Relaxed structures from a DFT study of an adlayer of atomic Cl on Mo(110)

They can include metastable forms and reference structures, such as a clean host or a free molecule. Learned potentials proposed many of the starting structures, and made any amorphous part.

A slab (ClMo64), relaxed in rev-vdW-DF2 with the first 32 atoms held:
65
Lattice="10.9074 0 0 -3.6358 10.2836 0 0 0 22.5" pbc="T T F"
Mo 0 0 6
Mo 2.727 0 6
Mo 5.454 0 6
Mo 8.181 0 6
Mo -0.909 2.571 6
Mo 1.818 2.571 6
Mo 4.545 2.571 6
Mo 7.272 2.571 6
Mo -1.818 5.142 6
Mo 0.909 5.142 6
Mo 3.636 5.142 6
Mo 6.363 5.142 6
Mo -2.727 7.713 6
Mo 0 7.713 6
Mo 2.727 7.713 6
Mo 5.454 7.713 6
Mo 0.909 1.285 8.226
Mo 3.636 1.285 8.226
Mo 6.363 1.285 8.226
Mo 9.089 1.285 8.226
Mo 0 3.856 8.226
Mo 2.727 3.856 8.226
Mo 5.454 3.856 8.226
Mo 8.181 3.856 8.226
Mo -0.909 6.427 8.226
Mo 1.818 6.427 8.226
Mo 4.545 6.427 8.226
Mo 7.272 6.427 8.226
Mo -1.818 8.998 8.226
Mo 0.909 8.998 8.226
Mo 3.636 8.998 8.226
Mo 6.363 8.998 8.226
Mo 3.651 5.147 10.448
Mo 7.272 10.267 10.448
Mo 2.723 -0.001 10.462
Mo 5.451 0.002 10.457
Mo 8.182 0.001 10.467
Mo -0.9 2.566 10.479
Mo 1.817 2.571 10.481
Mo 4.544 2.575 10.462
Mo 7.273 2.574 10.457
Mo -1.819 5.143 10.451
Mo 0.916 5.135 10.479
Mo 6.363 5.143 10.46
Mo -0.003 7.71 10.457
Mo 2.726 7.711 10.467
Mo 5.453 7.713 10.465
Mo 8.179 7.713 10.46
Mo 3.708 1.234 12.602
Mo 0.955 1.256 12.631
Mo 6.366 1.288 12.604
Mo 9.072 1.277 12.586
Mo 2.77 3.823 12.631
Mo 8.182 3.85 12.602
Mo -0.091 3.921 12.635
Mo 5.428 3.855 12.603
Mo -0.902 6.428 12.602
Mo 1.82 6.447 12.586
Mo 4.547 6.424 12.602
Mo 7.271 6.428 12.588
Mo -1.825 9.023 12.602
Mo 0.908 8.994 12.604
Mo 3.642 8.994 12.597
Mo 6.367 8.997 12.602
Cl 1.234 2.983 14.518

A slab (Cl4Mo64), relaxed in rev-vdW-DF2 with the first 32 atoms held:
68
Lattice="10.9074 0 0 -3.6358 10.2836 0 0 0 22.5" pbc="T T F"
Mo 0 0 6
Mo 2.727 0 6
Mo 5.454 0 6
Mo 8.181 0 6
Mo -0.909 2.571 6
Mo 1.818 2.571 6
Mo 4.545 2.571 6
Mo 7.272 2.571 6
Mo -1.818 5.142 6
Mo 0.909 5.142 6
Mo 3.636 5.142 6
Mo 6.363 5.142 6
Mo -2.727 7.713 6
Mo 0 7.713 6
Mo 2.727 7.713 6
Mo 5.454 7.713 6
Mo 0.909 1.285 8.226
Mo 3.636 1.285 8.226
Mo 6.363 1.285 8.226
Mo 9.089 1.285 8.226
Mo 0 3.856 8.226
Mo 2.727 3.856 8.226
Mo 5.454 3.856 8.226
Mo 8.181 3.856 8.226
Mo -0.909 6.427 8.226
Mo 1.818 6.427 8.226
Mo 4.545 6.427 8.226
Mo 7.272 6.427 8.226
Mo -1.818 8.998 8.226
Mo 0.909 8.998 8.226
Mo 3.636 8.998 8.226
Mo 6.363 8.998 8.226
Mo -1.817 5.144 10.422
Mo 3.655 5.128 10.423
Mo -3.623 10.275 10.41
Mo 1.816 10.282 10.422
Mo -0.907 2.57 10.49
Mo 1.812 2.567 10.467
Mo 4.547 2.566 10.47
Mo 7.274 2.569 10.473
Mo 0.912 5.137 10.48
Mo 6.368 5.141 10.47
Mo -2.72 7.718 10.477
Mo 0.001 7.712 10.465
Mo 2.733 7.711 10.48
Mo 5.456 7.719 10.467
Mo -0.912 10.275 10.477
Mo 4.546 10.282 10.49
Mo 9.183 1.219 12.595
Mo 3.736 1.266 12.577
Mo 6.345 1.319 12.649
Mo 2.74 3.815 12.646
Mo 5.36 3.922 12.612
Mo 8.144 3.862 12.649
Mo -0.076 3.956 12.625
Mo 7.323 6.338 12.577
Mo -0.851 6.41 12.645
Mo 1.879 6.384 12.571
Mo 4.589 6.428 12.646
Mo 0.944 8.949 12.645
Mo 3.517 9.036 12.625
Mo -1.942 9.086 12.641
Mo 0.943 1.276 12.651
Mo 6.383 8.969 12.651
Cl 7.879 2.141 14.528
Cl 1.208 3.002 14.547
Cl 4.845 8.144 14.547
Cl -0.621 8.152 14.539

A slab (Cl4Mo64), relaxed in rev-vdW-DF2 with the first 32 atoms held:
68
Lattice="10.9074 0 0 -3.6358 10.2836 0 0 0 22.5" pbc="T T F"
Mo 0 0 6
Mo 2.727 0 6
Mo 5.454 0 6
Mo 8.181 0 6
Mo -0.909 2.571 6
Mo 1.818 2.571 6
Mo 4.545 2.571 6
Mo 7.272 2.571 6
Mo -1.818 5.142 6
Mo 0.909 5.142 6
Mo 3.636 5.142 6
Mo 6.363 5.142 6
Mo -2.727 7.713 6
Mo 0 7.713 6
Mo 2.727 7.713 6
Mo 5.454 7.713 6
Mo 0.909 1.285 8.226
Mo 3.636 1.285 8.226
Mo 6.363 1.285 8.226
Mo 9.089 1.285 8.226
Mo 0 3.856 8.226
Mo 2.727 3.856 8.226
Mo 5.454 3.856 8.226
Mo 8.181 3.856 8.226
Mo -0.909 6.427 8.226
Mo 1.818 6.427 8.226
Mo 4.545 6.427 8.226
Mo 7.272 6.427 8.226
Mo -1.818 8.998 8.226
Mo 0.909 8.998 8.226
Mo 3.636 8.998 8.226
Mo 6.363 8.998 8.226
Mo 5.472 0.001 10.449
Mo 4.527 2.569 10.449
Mo 3.654 5.143 10.449
Mo 2.71 7.712 10.449
Mo 8.185 0.005 10.472
Mo -0.897 2.581 10.459
Mo 1.814 2.566 10.471
Mo 7.271 2.582 10.473
Mo 0.91 5.132 10.473
Mo 6.366 5.146 10.471
Mo 9.078 5.133 10.458
Mo -2.716 7.722 10.459
Mo -0.003 7.708 10.472
Mo 5.452 7.723 10.472
Mo -0.908 10.273 10.473
Mo 7.26 10.274 10.459
Mo 0.981 1.276 12.62
Mo 3.696 1.262 12.587
Mo 6.302 1.311 12.587
Mo 9.018 1.296 12.621
Mo 2.779 3.827 12.645
Mo 8.26 3.773 12.646
Mo -0.079 3.941 12.646
Mo 5.402 3.886 12.646
Mo -0.836 6.418 12.621
Mo 1.878 6.404 12.587
Mo 7.199 6.438 12.62
Mo 4.485 6.452 12.587
Mo 6.442 8.915 12.645
Mo 0.962 8.968 12.646
Mo 3.583 9.028 12.646
Mo -1.897 9.082 12.646
Cl 1.233 3.006 14.536
Cl 6.949 4.708 14.537
Cl -0.586 8.147 14.537
Cl 5.13 9.851 14.537

A slab (Cl4Mo64), relaxed in rev-vdW-DF2 with the first 32 atoms held:
68
Lattice="10.9074 0 0 -3.6358 10.2836 0 0 0 22.5" pbc="T T F"
Mo 0 0 6
Mo 2.727 0 6
Mo 5.454 0 6
Mo 8.181 0 6
Mo -0.909 2.571 6
Mo 1.818 2.571 6
Mo 4.545 2.571 6
Mo 7.272 2.571 6
Mo -1.818 5.142 6
Mo 0.909 5.142 6
Mo 3.636 5.142 6
Mo 6.363 5.142 6
Mo -2.727 7.713 6
Mo 0 7.713 6
Mo 2.727 7.713 6
Mo 5.454 7.713 6
Mo 0.909 1.285 8.226
Mo 3.636 1.285 8.226
Mo 6.363 1.285 8.226
Mo 9.089 1.285 8.226
Mo 0 3.856 8.226
Mo 2.727 3.856 8.226
Mo 5.454 3.856 8.226
Mo 8.181 3.856 8.226
Mo -0.909 6.427 8.226
Mo 1.818 6.427 8.226
Mo 4.545 6.427 8.226
Mo 7.272 6.427 8.226
Mo -1.818 8.998 8.226
Mo 0.909 8.998 8.226
Mo 3.636 8.998 8.226
Mo 6.363 8.998 8.226
Mo 1.834 2.56 10.424
Mo 7.288 2.559 10.424
Mo 0.016 7.701 10.424
Mo 5.47 7.701 10.424
Mo -0.001 0.001 10.465
Mo 2.734 0 10.483
Mo 5.453 0 10.465
Mo 8.188 0 10.483
Mo -0.906 2.564 10.482
Mo 4.547 2.564 10.482
Mo -1.819 5.142 10.465
Mo 0.916 5.142 10.483
Mo 3.635 5.142 10.465
Mo 6.37 5.142 10.483
Mo -2.724 7.705 10.482
Mo 2.729 7.705 10.482
Mo 0.933 1.239 12.645
Mo 6.386 1.239 12.645
Mo 0.056 3.816 12.562
Mo 2.779 3.848 12.646
Mo 5.509 3.816 12.562
Mo 8.233 3.848 12.646
Mo -0.885 6.381 12.645
Mo 4.569 6.38 12.645
Mo -1.763 8.958 12.562
Mo 0.961 8.99 12.646
Mo 3.691 8.958 12.562
Mo 6.415 8.989 12.646
Mo 3.527 1.362 12.651
Mo 8.981 1.362 12.652
Mo 1.709 6.504 12.652
Mo 7.162 6.503 12.652
Cl 4.838 0.433 14.553
Cl 10.293 0.431 14.553
Cl 3.02 5.576 14.553
Cl 8.475 5.575 14.553

A slab (Cl4Mo64), relaxed in rev-vdW-DF2 with the first 32 atoms held:
68
Lattice="10.9074 0 0 -3.6358 10.2836 0 0 0 22.5" pbc="T T F"
Mo 0 0 6
Mo 2.727 0 6
Mo 5.454 0 6
Mo 8.181 0 6
Mo -0.909 2.571 6
Mo 1.818 2.571 6
Mo 4.545 2.571 6
Mo 7.272 2.571 6
Mo -1.818 5.142 6
Mo 0.909 5.142 6
Mo 3.636 5.142 6
Mo 6.363 5.142 6
Mo -2.727 7.713 6
Mo 0 7.713 6
Mo 2.727 7.713 6
Mo 5.454 7.713 6
Mo 0.909 1.285 8.226
Mo 3.636 1.285 8.226
Mo 6.363 1.285 8.226
Mo 9.089 1.285 8.226
Mo 0 3.856 8.226
Mo 2.727 3.856 8.226
Mo 5.454 3.856 8.226
Mo 8.181 3.856 8.226
Mo -0.909 6.427 8.226
Mo 1.818 6.427 8.226
Mo 4.545 6.427 8.226
Mo 7.272 6.427 8.226
Mo -1.818 8.998 8.226
Mo 0.909 8.998 8.226
Mo 3.636 8.998 8.226
Mo 6.363 8.998 8.226
Mo 0.921 5.132 10.433
Mo 6.379 5.149 10.443
Mo -0.92 10.273 10.449
Mo 4.557 10.265 10.425
Mo 10.901 0.004 10.477
Mo -0.903 2.574 10.47
Mo 1.827 2.59 10.458
Mo 4.542 2.57 10.467
Mo 7.276 2.571 10.477
Mo -1.807 5.136 10.478
Mo 3.64 5.136 10.479
Mo 0.009 7.707 10.475
Mo 2.723 7.708 10.47
Mo 5.437 7.714 10.453
Mo 8.174 7.72 10.469
Mo 1.821 10.274 10.476
Mo 0.921 1.243 12.588
Mo 6.421 1.244 12.573
Mo 3.696 1.286 12.627
Mo 9.054 1.328 12.627
Mo 0.03 3.782 12.644
Mo 5.484 3.816 12.644
Mo -0.932 6.433 12.577
Mo 1.871 6.417 12.637
Mo 4.608 6.405 12.581
Mo 7.284 6.415 12.594
Mo -1.744 8.933 12.65
Mo 3.692 8.953 12.646
Mo 0.82 9.085 12.647
Mo 6.296 9.055 12.64
Mo 2.616 3.941 12.65
Mo 8.084 3.914 12.657
Cl 3.935 3.005 14.54
Cl 2.133 8.163 14.547
Cl -3.06 9.85 14.546
Cl 9.399 3.014 14.569

A slab (Cl8Mo64), relaxed in rev-vdW-DF2 with the first 32 atoms held:
72
Lattice="10.9074 0 0 -3.6358 10.2836 0 0 0 22.5" pbc="T T F"
Mo 0 0 6
Mo 2.727 0 6
Mo 5.454 0 6
Mo 8.181 0 6
Mo -0.909 2.571 6
Mo 1.818 2.571 6
Mo 4.545 2.571 6
Mo 7.272 2.571 6
Mo -1.818 5.142 6
Mo 0.909 5.142 6
Mo 3.636 5.142 6
Mo 6.363 5.142 6
Mo -2.727 7.713 6
Mo 0 7.713 6
Mo 2.727 7.713 6
Mo 5.454 7.713 6
Mo 0.909 1.285 8.226
Mo 3.636 1.285 8.226
Mo 6.363 1.285 8.226
Mo 9.089 1.285 8.226
Mo 0 3.856 8.226
Mo 2.727 3.856 8.226
Mo 5.454 3.856 8.226
Mo 8.181 3.856 8.226
Mo -0.909 6.427 8.226
Mo 1.818 6.427 8.226
Mo 4.545 6.427 8.226
Mo 7.272 6.427 8.226
Mo -1.818 8.998 8.226
Mo 0.909 8.998 8.226
Mo 3.636 8.998 8.226
Mo 6.363 8.998 8.226
Mo 10.892 0.011 10.447
Mo 1.834 2.559 10.446
Mo 7.256 2.582 10.447
Mo -1.802 5.131 10.446
Mo 3.62 5.153 10.447
Mo -0.016 7.724 10.447
Mo 5.47 7.701 10.446
Mo 1.834 10.272 10.446
Mo 2.727 0 10.479
Mo 8.181 0 10.48
Mo -0.909 2.571 10.48
Mo 4.545 2.571 10.479
Mo 0.909 5.142 10.479
Mo 6.363 5.142 10.48
Mo -2.727 7.713 10.479
Mo 2.727 7.713 10.479
Mo 3.677 1.256 12.55
Mo 9.049 1.314 12.549
Mo 0.042 3.827 12.55
Mo 5.413 3.884 12.549
Mo 7.313 6.397 12.55
Mo 1.777 6.456 12.549
Mo -1.859 9.027 12.549
Mo 3.678 8.967 12.55
Mo 0.909 1.286 12.745
Mo 6.362 1.285 12.745
Mo 2.726 3.855 12.744
Mo 8.181 3.858 12.745
Mo -0.909 6.426 12.745
Mo 4.545 6.43 12.745
Mo 0.91 8.999 12.744
Mo 6.362 8.998 12.745
Cl 10.175 0.518 14.607
Cl 2.554 2.051 14.608
Cl 6.54 3.089 14.607
Cl -1.083 4.622 14.608
Cl 2.903 5.659 14.607
Cl 6.189 7.193 14.608
Cl -0.733 8.231 14.607
Cl 2.553 9.764 14.607

A slab (Cl8Mo64), relaxed in rev-vdW-DF2 with the first 32 atoms held:
72
Lattice="10.9074 0 0 -3.6358 10.2836 0 0 0 22.5" pbc="T T F"
Mo 0 0 6
Mo 2.727 0 6
Mo 5.454 0 6
Mo 8.181 0 6
Mo -0.909 2.571 6
Mo 1.818 2.571 6
Mo 4.545 2.571 6
Mo 7.272 2.571 6
Mo -1.818 5.142 6
Mo 0.909 5.142 6
Mo 3.636 5.142 6
Mo 6.363 5.142 6
Mo -2.727 7.713 6
Mo 0 7.713 6
Mo 2.727 7.713 6
Mo 5.454 7.713 6
Mo 0.909 1.285 8.226
Mo 3.636 1.285 8.226
Mo 6.363 1.285 8.226
Mo 9.089 1.285 8.226
Mo 0 3.856 8.226
Mo 2.727 3.856 8.226
Mo 5.454 3.856 8.226
Mo 8.181 3.856 8.226
Mo -0.909 6.427 8.226
Mo 1.818 6.427 8.226
Mo 4.545 6.427 8.226
Mo 7.272 6.427 8.226
Mo -1.818 8.998 8.226
Mo 0.909 8.998 8.226
Mo 3.636 8.998 8.226
Mo 6.363 8.998 8.226
Mo 2.714 0.024 10.415
Mo 6.349 5.147 10.436
Mo 4.569 10.259 10.421
Mo 7.257 10.278 10.433
Mo -0.908 2.564 10.451
Mo 1.816 2.568 10.454
Mo 4.537 2.562 10.494
Mo 7.275 2.568 10.472
Mo -1.814 5.145 10.506
Mo 0.913 5.145 10.478
Mo 3.644 5.141 10.455
Mo -2.711 7.713 10.453
Mo 0.01 7.702 10.512
Mo 2.728 7.711 10.452
Mo 5.455 7.704 10.469
Mo 1.814 10.282 10.491
Mo 6.466 1.248 12.539
Mo 6.366 9.01 12.53
Mo 0.984 1.261 12.565
Mo 2.676 3.849 12.577
Mo 8.111 3.882 12.589
Mo 4.504 6.428 12.578
Mo -1.83 9.008 12.633
Mo 0.812 9.105 12.589
Mo 9.114 1.28 12.708
Mo -0.053 3.812 12.663
Mo 5.483 3.857 12.726
Mo -0.92 6.429 12.665
Mo 1.926 6.397 12.701
Mo 7.288 6.38 12.72
Mo 3.658 8.993 12.714
Mo 3.678 1.276 12.784
Cl 5.399 2.052 14.589
Cl 2.166 2.216 14.588
Cl 9.203 2.966 14.606
Cl 0.445 5.491 14.57
Cl 5.647 5.654 14.61
Cl -2.232 7.489 14.595
Cl 2.055 8.35 14.574
Cl 5.29 9.753 14.614

A slab (Cl8Mo64), relaxed in rev-vdW-DF2 with the first 32 atoms held:
72
Lattice="10.9074 0 0 -3.6358 10.2836 0 0 0 22.5" pbc="T T F"
Mo 0 0 6
Mo 2.727 0 6
Mo 5.454 0 6
Mo 8.181 0 6
Mo -0.909 2.571 6
Mo 1.818 2.571 6
Mo 4.545 2.571 6
Mo 7.272 2.571 6
Mo -1.818 5.142 6
Mo 0.909 5.142 6
Mo 3.636 5.142 6
Mo 6.363 5.142 6
Mo -2.727 7.713 6
Mo 0 7.713 6
Mo 2.727 7.713 6
Mo 5.454 7.713 6
Mo 0.909 1.285 8.226
Mo 3.636 1.285 8.226
Mo 6.363 1.285 8.226
Mo 9.089 1.285 8.226
Mo 0 3.856 8.226
Mo 2.727 3.856 8.226
Mo 5.454 3.856 8.226
Mo 8.181 3.856 8.226
Mo -0.909 6.427 8.226
Mo 1.818 6.427 8.226
Mo 4.545 6.427 8.226
Mo 7.272 6.427 8.226
Mo -1.818 8.998 8.226
Mo 0.909 8.998 8.226
Mo 3.636 8.998 8.226
Mo 6.363 8.998 8.226
Mo 8.186 0.003 10.393
Mo 1.818 2.566 10.446
Mo 2.747 7.711 10.445
Mo 8.175 7.714 10.442
Mo 7.265 10.254 10.441
Mo 5.43 0.025 10.496
Mo 4.543 2.566 10.46
Mo 7.262 2.572 10.477
Mo 9.996 2.56 10.474
Mo -1.791 5.123 10.494
Mo 0.911 5.137 10.471
Mo 3.651 5.161 10.459
Mo 6.352 5.151 10.471
Mo -0.001 7.71 10.466
Mo 5.461 7.695 10.51
Mo -0.906 10.28 10.47
Mo 0.934 1.311 12.518
Mo 2.708 3.817 12.53
Mo 0.927 8.973 12.541
Mo 6.462 1.195 12.567
Mo 8.161 3.892 12.559
Mo -0.967 6.458 12.574
Mo 3.619 9.006 12.634
Mo 6.287 9.116 12.582
Mo 9.145 1.282 12.654
Mo 5.412 3.824 12.668
Mo 1.817 6.401 12.675
Mo 4.51 6.392 12.664
Mo 7.36 6.406 12.704
Mo -1.8 8.982 12.685
Mo 3.597 1.323 12.906
Mo 0.068 3.824 12.918
Cl 5.381 2.092 14.59
Cl 1.829 2.538 14.595
Cl 9.208 2.893 14.605
Cl 5.86 5.47 14.579
Cl 0.225 5.746 14.609
Cl 3.277 7.494 14.603
Cl 7.478 8.322 14.572
Cl -0.225 9.668 14.611

A slab (Cl8Mo64), relaxed in rev-vdW-DF2 with the first 32 atoms held:
72
Lattice="10.9074 0 0 -3.6358 10.2836 0 0 0 22.5" pbc="T T F"
Mo 0 0 6
Mo 2.727 0 6
Mo 5.454 0 6
Mo 8.181 0 6
Mo -0.909 2.571 6
Mo 1.818 2.571 6
Mo 4.545 2.571 6
Mo 7.272 2.571 6
Mo -1.818 5.142 6
Mo 0.909 5.142 6
Mo 3.636 5.142 6
Mo 6.363 5.142 6
Mo -2.727 7.713 6
Mo 0 7.713 6
Mo 2.727 7.713 6
Mo 5.454 7.713 6
Mo 0.909 1.285 8.226
Mo 3.636 1.285 8.226
Mo 6.363 1.285 8.226
Mo 9.089 1.285 8.226
Mo 0 3.856 8.226
Mo 2.727 3.856 8.226
Mo 5.454 3.856 8.226
Mo 8.181 3.856 8.226
Mo -0.909 6.427 8.226
Mo 1.818 6.427 8.226
Mo 4.545 6.427 8.226
Mo 7.272 6.427 8.226
Mo -1.818 8.998 8.226
Mo 0.909 8.998 8.226
Mo 3.636 8.998 8.226
Mo 6.363 8.998 8.226
Mo 2.713 0.024 10.415
Mo 10 2.563 10.45
Mo 6.349 5.147 10.436
Mo 4.569 10.259 10.422
Mo 7.257 10.278 10.433
Mo 1.815 2.569 10.454
Mo 4.537 2.562 10.495
Mo 7.274 2.568 10.472
Mo -1.815 5.145 10.506
Mo 0.913 5.146 10.479
Mo 3.644 5.141 10.456
Mo -2.712 7.713 10.453
Mo 0.009 7.702 10.512
Mo 2.728 7.711 10.451
Mo 5.455 7.703 10.469
Mo 1.814 10.282 10.491
Mo 6.466 1.249 12.539
Mo 6.366 9.01 12.531
Mo 0.983 1.261 12.564
Mo 2.675 3.85 12.576
Mo 8.109 3.883 12.589
Mo 4.503 6.428 12.578
Mo -1.83 9.009 12.633
Mo 0.812 9.105 12.589
Mo 9.115 1.28 12.708
Mo -0.056 3.811 12.662
Mo 5.482 3.857 12.727
Mo -0.921 6.429 12.664
Mo 1.926 6.4 12.702
Mo 7.287 6.378 12.721
Mo 3.658 8.991 12.713
Mo 3.678 1.275 12.784
Cl 5.397 2.049 14.589
Cl 2.165 2.216 14.587
Cl 9.2 2.967 14.607
Cl 0.444 5.491 14.567
Cl 5.646 5.652 14.611
Cl -2.234 7.49 14.594
Cl 2.053 8.349 14.575
Cl 5.286 9.752 14.613

A slab (Cl12Mo64), relaxed in rev-vdW-DF2 with the first 32 atoms held:
76
Lattice="10.9074 0 0 -3.6358 10.2836 0 0 0 22.5" pbc="T T F"
Mo 0 0 6
Mo 2.727 0 6
Mo 5.454 0 6
Mo 8.181 0 6
Mo -0.909 2.571 6
Mo 1.818 2.571 6
Mo 4.545 2.571 6
Mo 7.272 2.571 6
Mo -1.818 5.142 6
Mo 0.909 5.142 6
Mo 3.636 5.142 6
Mo 6.363 5.142 6
Mo -2.727 7.713 6
Mo 0 7.713 6
Mo 2.727 7.713 6
Mo 5.454 7.713 6
Mo 0.909 1.285 8.226
Mo 3.636 1.285 8.226
Mo 6.363 1.285 8.226
Mo 9.089 1.285 8.226
Mo 0 3.856 8.226
Mo 2.727 3.856 8.226
Mo 5.454 3.856 8.226
Mo 8.181 3.856 8.226
Mo -0.909 6.427 8.226
Mo 1.818 6.427 8.226
Mo 4.545 6.427 8.226
Mo 7.272 6.427 8.226
Mo -1.818 8.998 8.226
Mo 0.909 8.998 8.226
Mo 3.636 8.998 8.226
Mo 6.363 8.998 8.226
Mo 2.728 0 10.356
Mo 4.546 2.571 10.356
Mo 6.363 5.141 10.356
Mo -2.726 7.712 10.356
Mo 10.904 0.003 10.471
Mo 1.815 2.574 10.471
Mo 7.276 2.568 10.47
Mo -1.813 5.139 10.47
Mo 3.633 5.144 10.471
Mo 0.003 7.71 10.472
Mo 5.45 7.715 10.471
Mo 1.822 10.281 10.47
Mo 8.181 0 10.566
Mo -0.908 2.571 10.566
Mo 0.91 5.142 10.566
Mo 2.728 7.712 10.566
Mo 3.637 1.285 12.439
Mo 5.456 3.856 12.44
Mo 7.273 6.426 12.439
Mo -1.82 9 12.441
Mo 9.089 1.286 12.657
Mo -0.001 3.857 12.656
Mo 1.819 6.427 12.655
Mo 3.636 9 12.656
Mo 0.976 1.241 12.77
Mo 6.301 1.33 12.769
Mo 2.792 3.812 12.773
Mo 8.119 3.901 12.769
Mo 4.609 6.382 12.772
Mo -0.972 6.474 12.769
Mo 0.845 9.044 12.77
Mo 6.428 8.952 12.77
Cl 2.727 -0.001 14.472
Cl 4.541 2.572 14.47
Cl 6.36 5.144 14.471
Cl -2.727 7.712 14.472
Cl 10.355 0.392 14.626
Cl 7.823 2.181 14.63
Cl 1.265 2.962 14.628
Cl -1.267 4.753 14.627
Cl 3.084 5.533 14.628
Cl 0.551 7.323 14.627
Cl 4.901 8.104 14.627
Cl 2.37 9.895 14.627

A slab (Cl12Mo64), relaxed in rev-vdW-DF2 with the first 32 atoms held:
76
Lattice="10.9074 0 0 -3.6358 10.2836 0 0 0 22.5" pbc="T T F"
Mo 0 0 6
Mo 2.727 0 6
Mo 5.454 0 6
Mo 8.181 0 6
Mo -0.909 2.571 6
Mo 1.818 2.571 6
Mo 4.545 2.571 6
Mo 7.272 2.571 6
Mo -1.818 5.142 6
Mo 0.909 5.142 6
Mo 3.636 5.142 6
Mo 6.363 5.142 6
Mo -2.727 7.713 6
Mo 0 7.713 6
Mo 2.727 7.713 6
Mo 5.454 7.713 6
Mo 0.909 1.285 8.226
Mo 3.636 1.285 8.226
Mo 6.363 1.285 8.226
Mo 9.089 1.285 8.226
Mo 0 3.856 8.226
Mo 2.727 3.856 8.226
Mo 5.454 3.856 8.226
Mo 8.181 3.856 8.226
Mo -0.909 6.427 8.226
Mo 1.818 6.427 8.226
Mo 4.545 6.427 8.226
Mo 7.272 6.427 8.226
Mo -1.818 8.998 8.226
Mo 0.909 8.998 8.226
Mo 3.636 8.998 8.226
Mo 6.363 8.998 8.226
Mo 8.176 0.004 10.33
Mo 0.904 5.145 10.33
Mo -0.004 0.01 10.442
Mo 1.807 2.572 10.441
Mo 9.995 2.574 10.407
Mo 3.632 5.152 10.442
Mo 2.722 7.716 10.406
Mo 5.443 7.713 10.442
Mo 2.721 0.004 10.544
Mo 7.273 2.574 10.497
Mo 6.357 5.146 10.543
Mo 9.087 5.14 10.497
Mo 0.001 7.716 10.497
Mo 1.815 10.282 10.497
Mo 4.57 2.554 10.554
Mo -2.702 7.695 10.554
Mo 8.953 1.179 12.491
Mo 0.056 4.02 12.491
Mo 1.682 6.322 12.49
Mo 3.69 9.161 12.49
Mo 2.735 3.852 12.616
Mo 6.369 8.993 12.616
Mo 3.598 1.3 12.658
Mo 0.798 1.365 12.711
Mo 8.243 3.814 12.749
Mo 5.428 3.887 12.658
Mo 7.233 6.442 12.658
Mo 4.434 6.506 12.712
Mo -1.844 9.029 12.658
Mo 0.97 8.955 12.751
Mo 6.322 1.314 12.91
Mo -0.949 6.457 12.911
Cl 9.939 2.613 14.331
Cl 2.666 7.756 14.331
Cl 7.92 0.183 14.593
Cl 2.273 2.254 14.579
Cl 4.087 4.818 14.578
Cl 0.649 5.326 14.592
Cl 5.91 7.395 14.58
Cl -3.186 9.96 14.577
Cl 4.777 0.428 14.674
Cl 6.643 3.066 14.674
Cl 8.413 5.568 14.674
Cl -0.629 8.208 14.675

A slab (Cl13Mo64), relaxed in rev-vdW-DF2 with the first 32 atoms held:
77
Lattice="10.9074 0 0 -3.6358 10.2836 0 0 0 22.5" pbc="T T F"
Mo 0 0 6
Mo 2.727 0 6
Mo 5.454 0 6
Mo 8.181 0 6
Mo -0.909 2.571 6
Mo 1.818 2.571 6
Mo 4.545 2.571 6
Mo 7.272 2.571 6
Mo -1.818 5.142 6
Mo 0.909 5.142 6
Mo 3.636 5.142 6
Mo 6.363 5.142 6
Mo -2.727 7.713 6
Mo 0 7.713 6
Mo 2.727 7.713 6
Mo 5.454 7.713 6
Mo 0.909 1.285 8.226
Mo 3.636 1.285 8.226
Mo 6.363 1.285 8.226
Mo 9.089 1.285 8.226
Mo 0 3.856 8.226
Mo 2.727 3.856 8.226
Mo 5.454 3.856 8.226
Mo 8.181 3.856 8.226
Mo -0.909 6.427 8.226
Mo 1.818 6.427 8.226
Mo 4.545 6.427 8.226
Mo 7.272 6.427 8.226
Mo -1.818 8.998 8.226
Mo 0.909 8.998 8.226
Mo 3.636 8.998 8.226
Mo 6.363 8.998 8.226
Mo 4.563 2.589 10.438
Mo 9.996 2.572 10.432
Mo 0.92 5.165 10.438
Mo 8.169 7.69 10.436
Mo -0.907 10.282 10.432
Mo 4.527 10.265 10.435
Mo 1.824 2.58 10.452
Mo 7.275 2.58 10.453
Mo 3.64 5.148 10.501
Mo 6.376 5.133 10.494
Mo 9.083 5.136 10.457
Mo 0.007 7.719 10.453
Mo 2.714 7.722 10.494
Mo 5.45 7.707 10.499
Mo 1.814 10.275 10.457
Mo 7.266 10.275 10.452
Mo 9.165 1.205 12.581
Mo 6.365 1.291 12.565
Mo 3.556 1.367 12.582
Mo 0.104 3.808 12.583
Mo 2.72 3.848 12.617
Mo -0.905 6.431 12.565
Mo 4.545 6.428 12.581
Mo -1.919 9.043 12.581
Mo 6.37 9.009 12.616
Mo 0.909 1.284 12.729
Mo 8.193 3.839 12.733
Mo 0.889 9.004 12.733
Mo 5.469 3.817 12.764
Mo 1.775 6.428 12.764
Mo 7.314 6.426 12.762
Mo 3.621 9.038 12.762
Cl 9.637 2.824 14.392
Cl -0.55 10.027 14.392
Cl 6.778 2.782 14.603
Cl 3.844 2.863 14.581
Cl 1.417 4.579 14.582
Cl 8.729 5.534 14.592
Cl 5.725 5.595 14.577
Cl 0.363 7.318 14.603
Cl 3.367 7.263 14.577
Cl 7.671 8.273 14.58
Cl 5.243 9.991 14.581
Cl 2.307 10.074 14.592
Cl 0.907 1.282 15.189
